Relaxed structures from a DFT study of a neutral Ge atom on Si's site in H-covered 4H-SiC(000-1)

They can include metastable forms, forms that only their symmetry keeps from distorting, and reference structures, such as a clean host or a free molecule. Many lattices were held, and may come from another functional. Learned potentials proposed many of the starting structures, and made any amorphous part.

A slab (60 C, 1 Ge, 24 H and 59 Si atoms), relaxed in r2SCAN+rVV10 with the first 36 atoms held:
144
Lattice="10.6518 0 0 -5.3259 9.2247 0 0 0 25" pbc="T T F"
H 1.775 0 6
H 7.101 0 6
H -0.888 1.538 6
H 4.438 1.538 6
H 1.775 3.075 6
H 7.101 3.075 6
H -0.888 4.612 6
H 4.438 4.612 6
H -3.551 6.15 6
H 1.775 6.15 6
H -0.888 7.687 6
H 4.438 7.687 6
Si 1.775 0 7.49
Si 7.101 0 7.49
Si -0.888 1.538 7.49
Si 4.438 1.538 7.49
Si 1.775 3.075 7.49
Si 7.101 3.075 7.49
Si -0.888 4.612 7.49
Si 4.438 4.612 7.49
Si -3.551 6.15 7.49
Si 1.775 6.15 7.49
Si -0.888 7.687 7.49
Si 4.438 7.687 7.49
C 3.551 0 8.117
C 8.877 0 8.117
C 0.888 1.538 8.117
C 6.213 1.538 8.117
C -1.775 3.075 8.117
C 3.551 3.075 8.117
C 0.888 4.612 8.117
C 6.213 4.612 8.117
C -1.775 6.15 8.117
C 3.551 6.15 8.117
C -4.438 7.687 8.117
C 0.888 7.687 8.117
Si 3.551 0 10
Si 8.877 0 10
Si 0.888 1.537 10
Si 6.214 1.538 10
Si -1.775 3.075 10
Si 3.55 3.075 10
Si 0.888 4.613 10
Si 6.213 4.612 10
Si -1.775 6.15 10
Si 3.55 6.15 10
Si -4.438 7.687 10
Si 0.888 7.687 10
C 0 0 10.628
C 5.326 0 10.627
C 2.663 1.537 10.627
C 7.99 1.538 10.626
C 0 3.075 10.628
C 5.326 3.075 10.627
C -2.663 4.612 10.628
C 2.663 4.613 10.626
C 5.326 6.15 10.628
C 0 6.15 10.628
C -2.663 7.687 10.626
C 2.663 7.687 10.628
Si 0 0 12.518
Si 5.326 0 12.517
Si 2.663 1.538 12.518
Si 7.99 1.538 12.516
Si 0.001 3.075 12.518
Si 5.326 3.075 12.517
Si -2.663 4.612 12.518
Si 2.663 4.614 12.515
Si 5.326 6.15 12.519
Si 0 6.15 12.519
Si -2.663 7.687 12.516
Si 2.663 7.688 12.519
C 6.217 1.537 13.148
C 3.549 3.078 13.148
C -1.777 9.222 13.148
C 8.877 0.001 13.152
C 0.888 1.538 13.154
C -1.775 3.075 13.152
C 0.888 4.613 13.152
C 6.213 4.612 13.154
C 3.55 6.15 13.152
C -1.776 6.15 13.152
C -4.438 7.687 13.152
C 0.887 7.688 13.154
Si 8.877 0.001 15.035
Si 0.889 1.538 15.038
Si 6.216 1.538 15.031
Si -1.775 3.075 15.035
Si 3.549 3.078 15.031
Si 0.888 4.613 15.035
Si 6.213 4.611 15.038
Si 3.55 6.15 15.035
Si -1.776 6.15 15.035
Si -4.438 7.687 15.035
Si 0.887 7.689 15.038
Si -1.777 9.223 15.031
C 4.438 1.538 15.626
C 1.776 -0.001 15.67
C 7.102 0.002 15.67
C -0.887 1.538 15.665
C 1.776 3.076 15.67
C 7.102 3.074 15.67
C -0.888 4.613 15.663
C 4.437 4.613 15.67
C 7.1 6.149 15.665
C 1.775 6.151 15.666
C -0.889 7.688 15.67
C 4.438 7.688 15.663
Si -0.884 1.538 17.556
Ge 4.438 1.538 17.6
Si 1.763 3.087 17.563
Si 7.117 3.081 17.563
Si -0.888 4.613 17.553
Si 4.435 4.629 17.563
Si 7.099 6.147 17.556
Si 1.773 6.153 17.556
Si -0.891 7.672 17.563
Si 4.438 7.688 17.553
Si -3.563 9.214 17.563
Si 1.791 9.22 17.563
C 0.89 1.538 18.155
C 6.288 1.538 18.195
C -1.762 3.078 18.154
C 3.513 3.14 18.196
C 0.878 4.623 18.153
C 6.212 4.61 18.155
C -1.78 6.138 18.153
C 3.546 6.164 18.153
C 0.886 7.69 18.155
C 6.204 7.678 18.153
C -1.813 9.161 18.196
C 3.564 9.223 18.153
H 0.885 1.538 19.258
H 6.298 1.538 19.296
H -1.761 3.08 19.256
H 3.508 3.148 19.296
H 0.876 4.622 19.256
H 6.215 4.615 19.258
H -1.778 6.136 19.256
H 3.548 6.165 19.256
H 0.889 7.686 19.258
H 6.202 7.678 19.256
H -1.817 9.152 19.296
H 3.565 9.22 19.256

A slab (60 C, 1 Ge, 24 H and 59 Si atoms), relaxed in r2SCAN+rVV10 with the first 36 atoms held:
144
Lattice="10.6518 0 0 -5.3259 9.2247 0 0 0 25" pbc="T T F"
H 1.775 0 6
H 7.101 0 6
H -0.888 1.538 6
H 4.438 1.538 6
H 1.775 3.075 6
H 7.101 3.075 6
H -0.888 4.612 6
H 4.438 4.612 6
H -3.551 6.15 6
H 1.775 6.15 6
H -0.888 7.687 6
H 4.438 7.687 6
Si 1.775 0 7.49
Si 7.101 0 7.49
Si -0.888 1.538 7.49
Si 4.438 1.538 7.49
Si 1.775 3.075 7.49
Si 7.101 3.075 7.49
Si -0.888 4.612 7.49
Si 4.438 4.612 7.49
Si -3.551 6.15 7.49
Si 1.775 6.15 7.49
Si -0.888 7.687 7.49
Si 4.438 7.687 7.49
C 3.551 0 8.117
C 8.877 0 8.117
C 0.888 1.538 8.117
C 6.213 1.538 8.117
C -1.775 3.075 8.117
C 3.551 3.075 8.117
C 0.888 4.612 8.117
C 6.213 4.612 8.117
C -1.775 6.15 8.117
C 3.551 6.15 8.117
C -4.438 7.687 8.117
C 0.888 7.687 8.117
Si 8.877 0 10.002
Si 0.886 1.537 9.999
Si 6.215 1.537 9.999
Si -1.775 3.075 10.002
Si 3.551 3.075 10.001
Si 0.886 4.613 9.999
Si 6.215 4.613 9.999
Si -1.775 6.15 10.002
Si 3.55 6.151 9.999
Si -4.438 7.687 10.002
Si 0.888 7.687 10.002
Si -1.775 9.223 9.999
C 0 0 10.63
C 5.326 0 10.629
C 2.661 1.533 10.621
C 7.989 1.537 10.63
C 0.001 3.075 10.629
C 5.331 3.075 10.621
C -2.663 4.612 10.63
C 2.661 4.616 10.621
C 5.326 6.149 10.63
C 0 6.15 10.63
C -2.663 7.687 10.63
C 2.663 7.688 10.63
Si 0 0 12.521
Si 5.326 0 12.521
Si 2.66 1.531 12.508
Si 7.989 1.537 12.521
Si 0 3.075 12.521
Si 5.333 3.075 12.508
Si -2.663 4.613 12.521
Si 2.66 4.618 12.507
Si 0 6.15 12.521
Si 5.326 6.15 12.522
Si -2.663 7.687 12.521
Si 2.663 7.687 12.521
C 3.551 3.075 13.088
C 3.551 0 13.158
C 8.877 0 13.156
C 0.888 1.538 13.157
C 6.213 1.537 13.158
C -1.776 3.075 13.157
C 0.888 4.612 13.157
C 6.213 4.612 13.158
C -1.775 6.15 13.156
C 3.55 6.149 13.157
C -4.438 7.688 13.157
C 0.888 7.687 13.157
Si 8.877 0 15.041
Si 0.874 1.533 15.044
Si 6.224 1.528 15.044
Ge 3.551 3.075 15.04
Si 8.874 3.075 15.042
Si 0.875 4.617 15.044
Si 6.224 4.622 15.044
Si -1.775 6.15 15.041
Si 3.553 6.163 15.044
Si -4.437 7.69 15.042
Si 0.889 7.685 15.042
Si -1.772 9.211 15.044
C 1.777 0.003 15.674
C 4.471 1.482 15.699
C 9.755 1.535 15.673
C 1.711 3.075 15.699
C 7.098 3.075 15.674
C -0.897 4.615 15.672
C 4.47 4.668 15.699
C 1.777 6.147 15.674
C -3.544 6.157 15.672
C -0.885 7.678 15.672
C 4.441 7.696 15.672
C 1.782 9.218 15.673
Si 1.775 0.001 17.567
Si 4.445 1.527 17.582
Si 9.762 1.537 17.565
Si 1.763 3.076 17.582
Si 7.101 3.075 17.567
Si -0.89 4.614 17.565
Si 4.444 4.624 17.582
Si -3.549 6.152 17.564
Si 1.775 6.15 17.567
Si -0.888 7.685 17.565
Si 4.438 7.69 17.564
Si 1.777 9.224 17.565
C 8.877 0 18.163
C 0.883 1.533 18.172
C 6.22 1.536 18.172
C -1.775 3.075 18.16
C 3.551 3.075 18.153
C 0.883 4.618 18.172
C 6.22 4.614 18.172
C -1.775 6.15 18.163
C 3.548 6.156 18.172
C -4.439 7.687 18.16
C 0.887 7.688 18.16
C -1.777 9.219 18.172
H 8.877 0 19.266
H 0.873 1.518 19.274
H 6.238 1.535 19.275
H -1.774 3.076 19.263
H 3.551 3.075 19.257
H 0.873 4.633 19.274
H 6.238 4.616 19.274
H -1.776 6.15 19.266
H 3.541 6.172 19.275
H 0.887 7.689 19.263
H 6.213 7.686 19.263
H -1.785 9.203 19.274

A slab (60 C, 1 Ge, 24 H and 59 Si atoms), relaxed in r2SCAN+rVV10 with the first 36 atoms held:
144
Lattice="10.6518 0 0 -5.3259 9.2247 0 0 0 25" pbc="T T F"
H 1.775 0 6
H 7.101 0 6
H -0.888 1.538 6
H 4.438 1.538 6
H 1.775 3.075 6
H 7.101 3.075 6
H -0.888 4.612 6
H 4.438 4.612 6
H -3.551 6.15 6
H 1.775 6.15 6
H -0.888 7.687 6
H 4.438 7.687 6
Si 1.775 0 7.49
Si 7.101 0 7.49
Si -0.888 1.538 7.49
Si 4.438 1.538 7.49
Si 1.775 3.075 7.49
Si 7.101 3.075 7.49
Si -0.888 4.612 7.49
Si 4.438 4.612 7.49
Si -3.551 6.15 7.49
Si 1.775 6.15 7.49
Si -0.888 7.687 7.49
Si 4.438 7.687 7.49
C 3.551 0 8.117
C 8.877 0 8.117
C 0.888 1.538 8.117
C 6.213 1.538 8.117
C -1.775 3.075 8.117
C 3.551 3.075 8.117
C 0.888 4.612 8.117
C 6.213 4.612 8.117
C -1.775 6.15 8.117
C 3.551 6.15 8.117
C -4.438 7.687 8.117
C 0.888 7.687 8.117
Si 8.876 0 10.003
Si 0.882 1.537 9.994
Si 6.213 1.538 10.004
Si -1.776 3.075 10.003
Si 3.554 3.08 9.994
Si 0.888 4.612 10.004
Si 6.214 4.613 10.003
Si -1.775 6.149 10.003
Si 3.551 6.15 10.003
Si -4.438 7.688 10.004
Si 0.888 7.687 10.003
Si -1.772 9.22 9.994
C 0 0.001 10.633
C 5.326 -0.001 10.633
C 2.663 1.537 10.57
C 7.988 1.538 10.631
C 0 3.074 10.633
C 5.326 3.076 10.633
C -2.663 4.612 10.631
C 2.664 4.612 10.633
C 0 6.149 10.631
C 5.326 6.15 10.631
C -2.662 7.687 10.633
C 2.663 7.687 10.632
Ge 2.663 1.538 12.527
Si 7.985 1.538 12.524
Si -0.015 3.079 12.526
Si 5.336 3.086 12.526
Si -2.663 4.612 12.524
Si 2.667 4.627 12.526
Si 0.002 6.147 12.523
Si 5.328 6.153 12.524
Si -2.659 7.673 12.526
Si 2.663 7.687 12.525
Si 0.011 9.214 12.526
Si 5.311 9.221 12.526
C 0.822 1.538 13.184
C 6.21 1.537 13.158
C 3.584 3.132 13.184
C 8.866 3.077 13.16
C 0.889 4.61 13.158
C 6.22 4.62 13.16
C -1.772 6.14 13.16
C 3.554 6.16 13.16
C -4.437 7.69 13.158
C 0.894 7.679 13.16
C -1.742 9.168 13.184
C 3.54 9.223 13.16
Si 8.873 0.001 15.045
Si 6.212 1.538 15.043
Si 8.873 3.075 15.045
Si 0.888 4.611 15.043
Si 6.215 4.616 15.045
Si -1.773 6.147 15.045
Si 3.552 6.152 15.045
Si -4.438 7.689 15.043
Si 0.889 7.685 15.045
Si 0.876 1.538 15.056
Si 3.557 3.085 15.056
Si -1.77 9.215 15.056
C 1.775 0.001 15.675
C 7.099 -0.001 15.675
C 4.437 1.538 15.675
C 9.755 1.538 15.685
C 1.776 3.075 15.675
C 7.099 3.076 15.675
C -0.887 4.61 15.675
C 4.442 4.62 15.685
C 1.777 6.148 15.675
C -3.549 6.152 15.675
C -0.883 7.68 15.685
C 4.438 7.69 15.675
Si 1.775 0 17.567
Si 7.1 0 17.567
Si 4.438 1.538 17.567
Si 9.76 1.537 17.574
Si 1.775 3.075 17.567
Si 7.1 3.076 17.567
Si -0.888 4.611 17.567
Si 4.44 4.616 17.573
Si 1.776 6.149 17.567
Si -3.55 6.151 17.567
Si -0.885 7.684 17.574
Si 4.438 7.688 17.567
C 3.551 0 18.164
C 0.887 1.538 18.164
C 6.213 1.538 18.163
C 3.551 3.076 18.164
C 8.875 3.076 18.167
C 0.888 4.612 18.163
C 6.215 4.614 18.167
C -1.776 6.148 18.167
C 3.55 6.152 18.167
C -4.438 7.688 18.163
C 0.89 7.687 18.167
C 3.549 9.224 18.167
H 3.55 0.003 19.267
H 0.89 1.538 19.267
H 6.213 1.538 19.266
H 3.549 3.073 19.267
H 8.871 3.082 19.27
H 0.887 4.612 19.266
H 6.221 4.614 19.27
H -1.779 6.143 19.27
H 3.547 6.157 19.27
H -4.438 7.687 19.266
H 0.896 7.686 19.27
H 3.546 9.218 19.27
